Relaxed structures: Ia-3d Y3Al5O12(110) on F-43m TiNiSn(110)

1 cell of Y3Al5O12(110) on 4 of TiNiSn(110), with [1-1-1] along [1-1-1]; the film is strained by −1.6% and −1.6% in the plane and +1.2% along its normal. The learned potential PET-MAD placed the film on the substrate, for up to three pairs of terminations. DFT then relaxed up to 6 Å on each side of the interface, with the rest of the substrate held and the rest of the film rigid, and the same atoms of each slab alone.

The interface (50 Al, 44 Ni, 120 O, 44 Sn, 44 Ti and 30 Y atoms), relaxed in r2SCAN+rVV10:
332
Lattice="8.3341 5.8931 0 -8.3341 5.8931 0 0 0 57.6" pbc="T T F"
Sn 0.001 2.871 6.737
Sn -4.166 8.764 6.737
Sn 0.001 8.764 6.737
Sn 4.168 8.764 6.737
Ni -2.083 4.353 7.013
Ni 2.085 4.353 7.013
Ti -4.166 5.792 7.025
Ti 0.001 5.792 7.025
Ti 4.168 5.792 7.025
Ni -2.082 10.246 7.013
Ni 2.085 10.246 7.013
Ti 0.001 11.685 7.025
Ti -2.081 2.945 8.929
Ti 2.086 2.945 8.929
Ti -2.081 8.838 8.929
Ti 2.086 8.838 8.929
Ni 0 1.463 8.96
Sn -6.25 5.905 9
Sn -2.083 5.905 9
Sn 2.084 5.905 9
Sn 6.251 5.905 9
Ni -4.167 7.356 8.96
Ni 0 7.356 8.96
Ni 4.167 7.356 8.96
Sn -4.167 2.948 11.037
Sn 0 2.948 11.037
Sn 4.167 2.948 11.037
Sn 0 8.841 11.037
Ti 0.001 0.003 11.058
Ni -2.083 4.418 11.055
Ni 2.084 4.418 11.055
Ti -4.166 5.896 11.058
Ti 0.001 5.896 11.058
Ti 4.168 5.896 11.058
Ni -2.083 10.311 11.055
Ni 2.084 10.311 11.055
Ni 0 1.473 13.121
Ti -2.083 2.947 13.121
Ti 2.083 2.947 13.121
Sn -6.251 5.893 13.121
Sn -2.083 5.893 13.121
Sn 2.083 5.893 13.121
Sn 6.251 5.893 13.121
Ni -4.167 7.366 13.121
Ni 0 7.366 13.121
Ni 4.167 7.366 13.121
Ti -2.084 8.84 13.121
Ti 2.084 8.84 13.121
Ti 0 0 15.205
Sn -4.167 2.947 15.205
Sn 0 2.947 15.205
Sn 4.167 2.947 15.205
Ni -6.251 4.42 15.205
Ni -2.083 4.42 15.205
Ni 2.084 4.42 15.205
Ni 6.251 4.42 15.205
Ti -4.167 5.893 15.205
Ti 0 5.893 15.205
Ti 4.167 5.893 15.205
Sn 0 8.84 15.205
Ni 0 1.473 17.288
Ti -2.083 2.947 17.288
Ti 2.083 2.947 17.288
Sn -6.251 5.893 17.288
Sn -2.083 5.893 17.288
Sn 2.083 5.893 17.288
Sn 6.251 5.893 17.288
Ni -4.167 7.366 17.288
Ni 0 7.366 17.288
Ni 4.167 7.366 17.288
Ti -2.084 8.84 17.288
Ti 2.084 8.84 17.288
Ti 0 0 19.372
Sn -4.167 2.947 19.372
Sn 0 2.947 19.372
Sn 4.167 2.947 19.372
Ni -6.251 4.42 19.372
Ni -2.083 4.42 19.372
Ni 2.084 4.42 19.372
Ni 6.251 4.42 19.372
Ti -4.167 5.893 19.372
Ti 0 5.893 19.372
Ti 4.167 5.893 19.372
Sn 0 8.84 19.372
Ni 0 1.473 21.455
Ti -2.083 2.947 21.455
Ti 2.083 2.947 21.455
Sn -6.251 5.893 21.455
Sn -2.083 5.893 21.455
Sn 2.083 5.893 21.455
Sn 6.251 5.893 21.455
Ni -4.167 7.366 21.455
Ni 0 7.366 21.455
Ni 4.167 7.366 21.455
Ti -2.084 8.84 21.455
Ti 2.084 8.84 21.455
Sn 4.152 2.943 23.519
Sn 0.001 2.952 23.527
Ni -2.095 4.396 23.52
Ti -4.177 5.883 23.549
Ti 0.033 5.883 23.548
Ti 4.11 5.896 23.533
Sn 0.023 8.846 23.506
Sn 4.145 8.837 23.544
Ni -2.083 10.294 23.477
Ni -6.255 4.445 23.572
Ni 2.088 4.429 23.584
Ti -8.308 5.896 23.56
Sn 6.169 5.953 25.468
Ni 0.005 7.329 25.536
Ti -2.081 8.743 25.463
Ti -2.083 2.938 25.619
Ti 2.098 2.891 25.576
Sn -2.057 5.856 25.581
Ni -4.155 7.316 25.612
Ni 4.114 7.36 25.605
Ti 2.025 8.809 25.643
Ni 0.012 1.504 25.651
Sn -6.169 5.859 25.738
Sn 2.059 5.854 25.818
Ni -2.139 10.269 27.328
Ti -0.118 11.588 27.391
Sn 0.15 3.405 27.486
Sn -4.184 2.974 27.594
Sn 4.159 3.014 27.561
Sn -0.115 8.795 27.58
Ni -2.112 4.4 27.669
Ni 1.96 10.259 27.822
Ti 4.348 5.875 27.968
Ti -4.032 5.924 28.082
Ni 2.284 4.644 28.161
Ti -0.407 6.264 28.419
O -2.216 6.043 28.751
O -0.403 0.38 29.183
Al 6.648 4.903 29.446
Y -1.78 2.079 29.581
O 5.332 6.114 29.805
O -4.665 5.938 29.902
O 1.397 10.183 30.05
Al 1.787 5.988 30.158
O 0.127 6.781 30.159
Al 3.408 3.574 30.288
Y -6.814 6.557 30.333
Y 3.312 9.342 30.445
O 1.852 2.858 30.636
O 2.993 7.149 30.65
O -3.731 8.249 30.838
O -1.221 9.829 30.791
O -3.104 2.407 31.319
O -0.35 1.941 31.356
Al 4.504 6.505 31.491
Al -3.93 6.59 31.501
Al 0.402 9.726 31.531
O 3.889 4.736 31.618
Al 0.564 3.496 31.703
O 1.254 5.19 31.74
O -3.955 4.79 32.095
O -7.708 5.47 32.241
O -1.067 4.259 32.346
Y -0.412 6.535 32.429
O -5.47 6.86 32.386
O 1.989 9.087 32.362
Y -2.704 9.406 32.419
Al -2.714 3.63 32.511
O 6.071 5.948 32.469
Al -0.648 0.707 32.564
O -2.664 6.995 32.856
O -0.494 8.813 32.97
O 3.805 6.869 33.232
O 1.203 3.155 33.354
Y -5.822 5.025 33.643
Y 2.571 5.011 33.636
Al 2.511 7.973 33.618
Al 2.514 2.061 33.689
O 1.25 6.846 34.041
O 3.812 3.15 34.059
O -0.559 1.231 34.238
O -2.751 3.007 34.168
Al -2.664 6.518 34.599
Al -0.602 9.419 34.639
Y -0.628 3.582 34.706
O -1.029 5.899 34.679
Y 5.645 6.48 34.663
O -2.235 10.038 34.689
O 2.939 9.067 34.923
O -3.889 5.316 35.02
O -6.214 6.842 34.968
O 0.612 10.629 35.038
O 1.138 4.739 35.577
O 3.922 5.302 35.576
Al 0.446 0.6 35.742
Al -3.721 3.546 35.743
Al 4.613 3.547 35.742
Al 0.446 6.494 35.743
O -3.029 7.685 35.908
O -0.247 8.248 35.909
O 0.262 2.35 36.443
O 4.798 7.69 36.444
O -2.044 3.924 36.577
O 7.102 6.115 36.576
O 3.117 2.939 36.761
Al 1.48 3.554 36.825
Y -4.759 6.495 36.816
Al 3.579 6.487 36.825
O 1.942 7.102 36.762
Y 1.482 9.438 36.816
O -4.699 4.141 37.283
O -6.91 5.9 37.283
O 5.418 3.907 37.442
O -0.36 6.132 37.444
Y -1.637 2.074 37.884
Al -1.637 5.016 37.886
Al 6.693 5.024 37.886
Y -1.636 7.966 37.885
O -2.912 6.133 38.328
O -0.365 9.802 38.328
O 1.425 4.144 38.488
O 3.633 5.895 38.487
Al -4.757 3.554 38.946
Al -6.852 6.487 38.946
Y 3.578 3.545 38.954
Y 1.482 6.496 38.954
O -5.214 7.1 39.009
O 1.938 8.835 39.009
O -1.231 3.921 39.194
O 6.289 6.12 39.194
O 0.261 1.795 39.327
O 4.798 8.246 39.326
O -0.25 7.685 39.86
O -3.027 8.25 39.861
Al 0.446 3.547 40.028
Al -3.722 6.494 40.027
Al 4.613 6.494 40.028
Al 0.446 9.441 40.028
O -4.419 4.738 40.195
O -7.192 5.303 40.195
O 4.427 4.742 40.729
O 0.631 5.3 40.73
O 2.122 3.173 40.862
O 2.935 6.867 40.861
O -2.229 5.888 41.046
O -1.047 10.048 41.046
Y -0.59 0.599 41.102
Y -2.685 3.55 41.102
Al -0.59 6.501 41.11
Al -2.685 9.434 41.11
O -0.534 2.949 41.568
O 5.593 7.091 41.569
O -4.53 6.855 41.729
O 1.255 9.078 41.727
Al 2.529 2.077 42.17
Y -5.806 5.019 42.171
Y 2.529 5.019 42.171
Al 2.53 7.962 42.17
O 1.253 0.961 42.614
O 3.806 9.079 42.612
O -0.532 7.088 42.773
O -2.742 8.847 42.773
Al -0.589 3.54 43.231
Y -2.686 6.492 43.239
Al 5.647 6.5 43.23
Y -0.59 9.442 43.239
O -2.226 4.155 43.294
O 7.285 5.885 43.295
O 2.937 3.17 43.48
O 2.123 6.87 43.48
O 0.629 4.744 43.611
O 4.429 5.295 43.612
O -4.413 5.302 44.147
O 1.138 10.632 44.148
Al 0.446 0.601 44.314
Al -3.722 3.547 44.313
Al 4.613 3.546 44.313
Al 0.446 6.493 44.313
O -0.247 2.355 44.48
O 5.305 7.685 44.479
O -3.536 7.69 45.015
O 0.262 8.243 45.014
O -1.232 6.116 45.147
O -2.044 9.817 45.147
Y 1.503 3.595 45.343
Al -4.738 6.477 45.431
Y 3.584 6.507 45.43
O -6.373 7.168 45.399
O 3.122 8.808 45.36
Al 1.481 9.434 45.393
O 1.447 5.907 45.869
O -2.883 3.882 45.981
O 3.575 4.085 45.958
O 7.996 6.118 45.968
Y -1.601 2.073 46.372
Al -1.633 5.006 46.407
Al 6.74 4.996 46.447
Y -1.669 7.97 46.51
O -0.296 3.919 46.809
O 5.497 6.174 46.814
O 1.375 10.052 47.02
O -4.679 5.805 47.055
Y -6.9 6.377 47.486
Y -4.856 3.481 47.612
Al 1.5 6.481 47.582
Al 3.645 3.61 47.683
O 3.178 7.049 47.652
O -2.044 5.976 47.793
O -1.259 9.806 47.75
O 0.232 7.669 47.864
O -3.555 8.19 47.923
O -0.252 1.854 48.298
O 2.045 2.952 48.261
O -3.001 2.382 48.379
Al 0.337 3.665 48.508
Al 4.891 6.442 48.529
O 4.261 4.815 48.737
Al -3.687 6.453 48.653
Al 0.316 9.384 48.681
O 1.007 5.316 48.76
O -5.417 6.621 49.326
O 0.465 11.179 49.286
O 2.072 9.198 49.365
Al -2.515 3.625 49.458
O -3.902 4.627 49.521
Y -0.692 6.575 49.679
Al -0.482 0.838 49.766
O -0.923 4.055 49.794
O 6.165 6.276 49.855
Y -2.795 9.273 49.964
Al 2.346 2.233 50.099
O -2.717 7.011 50.076
O -0.58 8.718 50.153
Y -6.061 4.993 50.499
O 0.855 1.517 50.769
O 3.595 3.068 50.86

The strained slab of Ia-3d Y3Al5O12(110) alone (50 Al, 120 O and 30 Y atoms), relaxed in r2SCAN+rVV10:
200
Lattice="8.3341 5.8931 0 -8.3341 5.8931 0 0 0 35.84" pbc="T T F"
O -0.284 0.384 6.948
Y -1.5 2.182 7.578
Al 6.931 5.155 7.621
O 5.517 6.095 7.76
O -0.631 3.987 7.908
O 1.365 10.023 8.005
O -4.713 5.736 8.054
O 1.818 2.855 8.288
Y -6.817 6.362 8.302
O 3.131 7.11 8.274
Y -5.003 3.571 8.476
Al 3.381 3.321 8.646
Al 1.577 6.557 8.595
O -1.273 9.749 8.68
O 0.263 7.586 8.842
O -3.676 8.115 8.847
O -3.078 2.395 9.222
Al 4.597 6.461 9.324
O -0.262 1.775 9.367
Al 0.37 3.576 9.36
Al 0.385 9.368 9.402
Al -3.988 6.456 9.547
O 3.884 4.692 9.553
O 1.204 5.25 9.646
O -3.982 4.703 10.243
O 0.594 11.146 10.191
O 2.081 8.995 10.332
O -5.543 6.849 10.372
Y -2.652 9.377 10.446
Al -2.722 3.532 10.533
O -1.1 4.207 10.528
O 6.076 5.879 10.462
Al -0.599 0.565 10.574
Y -0.542 6.468 10.601
O -2.744 6.95 10.917
O -0.553 8.777 11.035
O 3.76 6.799 11.095
O 1.209 3.189 11.168
Y -5.901 4.968 11.642
Y 2.527 4.965 11.644
Al 2.523 7.916 11.63
Al 2.43 2.049 11.674
O 3.771 3.117 12.046
O 1.237 6.801 12.066
O -0.559 1.158 12.231
O -2.787 2.895 12.192
Al -2.73 6.455 12.648
Y -0.634 3.515 12.676
Y 5.614 6.447 12.657
Al -0.643 9.389 12.681
O -2.278 10.007 12.706
O -1.084 5.867 12.761
O 2.903 9.011 12.937
O -6.262 6.825 12.962
O -3.945 5.258 13.056
O 0.58 10.589 13.066
O 1.102 4.695 13.594
O 3.885 5.258 13.592
Al 0.409 0.556 13.758
Al -3.757 3.502 13.759
Al 4.577 3.503 13.758
Al 0.41 6.45 13.759
O -3.065 7.641 13.925
O -0.283 8.204 13.926
O 0.226 2.306 14.46
O 4.762 7.646 14.461
O -2.08 3.88 14.593
O 7.066 6.072 14.592
O 3.081 2.895 14.777
Al 1.444 3.51 14.842
Al 3.542 6.443 14.841
Y -4.795 6.451 14.832
O 1.906 7.058 14.778
Y 1.446 9.394 14.832
O -4.735 4.097 15.299
O -6.946 5.856 15.299
O 5.382 3.863 15.459
O -0.396 6.088 15.46
Y -1.673 2.03 15.9
Al -1.673 4.972 15.902
Al 6.657 4.98 15.902
Y -1.673 7.922 15.901
O -2.948 6.089 16.345
O -0.401 9.758 16.344
O 1.389 4.1 16.504
O 3.596 5.851 16.503
Al -4.793 3.51 16.962
Y 3.541 3.501 16.97
Al -6.888 6.443 16.962
Y 1.445 6.452 16.97
O -5.25 7.056 17.025
O 1.901 8.791 17.025
O -1.267 3.877 17.21
O 6.253 6.076 17.21
O 0.224 1.751 17.343
O 4.762 8.202 17.342
O -0.286 7.641 17.876
O -3.063 8.206 17.878
Al 0.41 3.503 18.044
Al -3.758 6.45 18.044
Al 4.577 6.45 18.044
Al 0.409 9.397 18.044
O -4.455 4.694 18.212
O -7.228 5.259 18.211
O 4.39 4.698 18.746
O 0.595 5.256 18.746
O 2.086 3.129 18.878
O 2.899 6.823 18.877
Y -0.626 0.555 19.118
Y -2.721 3.506 19.118
O -2.266 5.844 19.063
Al -0.626 6.457 19.126
Al -2.722 9.39 19.127
O -1.083 10.004 19.062
O -0.57 2.905 19.585
O 5.557 7.047 19.585
O -4.566 6.811 19.745
O 1.218 9.034 19.744
Al 2.493 2.033 20.186
Y -5.842 4.975 20.187
Y 2.493 4.976 20.187
Al 2.494 7.918 20.186
O 1.216 0.917 20.63
O 3.77 9.035 20.628
O -0.568 7.044 20.789
O -2.778 8.803 20.789
Al -0.625 3.496 21.247
Al 5.611 6.456 21.247
O -2.262 4.111 21.31
O 7.248 5.841 21.311
Y -2.722 6.448 21.255
Y -0.627 9.398 21.256
O 2.901 3.126 21.496
O 2.087 6.826 21.496
O 0.593 4.7 21.627
O 4.393 5.251 21.628
O -4.449 5.258 22.163
O 1.102 10.588 22.164
Al 0.41 0.557 22.33
Al -3.758 3.503 22.329
Al 4.577 3.502 22.33
Al 0.409 6.449 22.329
O -0.283 2.311 22.496
O 5.269 7.641 22.495
O -3.572 7.646 23.031
O 0.226 8.199 23.03
O -1.268 6.072 23.163
O -2.08 9.773 23.164
Y 1.467 3.551 23.359
Al -4.774 6.433 23.447
Y 3.548 6.463 23.446
O -6.409 7.124 23.416
O 3.086 8.764 23.376
Al 1.445 9.39 23.409
O 1.411 5.863 23.885
O -2.919 3.838 23.998
O 3.538 4.041 23.974
O 7.959 6.074 23.985
Y -1.637 2.029 24.388
Al -1.669 4.962 24.424
Al 6.704 4.952 24.463
Y -1.705 7.926 24.526
O -0.332 3.875 24.826
O 5.461 6.13 24.83
O 1.339 10.008 25.036
O -4.715 5.761 25.071
Y -6.936 6.333 25.502
Al 1.464 6.437 25.598
Y 3.442 9.331 25.628
Al 3.609 3.566 25.699
O 3.142 7.005 25.668
O -2.08 5.932 25.809
O -1.295 9.762 25.766
O 0.196 7.625 25.88
O -3.592 8.146 25.94
O -0.288 1.81 26.314
O 2.009 2.908 26.277
O -3.037 2.337 26.395
Al 0.301 3.621 26.524
Al 4.855 6.398 26.545
Al -3.724 6.409 26.669
Al 0.28 9.34 26.698
O 4.225 4.771 26.753
O 0.971 5.272 26.776
O -5.453 6.577 27.342
O 0.429 11.135 27.303
O 2.036 9.154 27.381
Al -2.551 3.581 27.474
O -3.938 4.583 27.538
Y -0.728 6.531 27.695
Al -0.518 0.794 27.782
O -0.96 4.011 27.81
O 6.129 6.232 27.872
Y -2.831 9.229 27.981
Al 2.31 2.189 28.115
O -2.753 6.967 28.093
O -0.616 8.674 28.169
Y -6.097 4.949 28.516
O 0.819 1.473 28.785
O 3.559 3.024 28.877
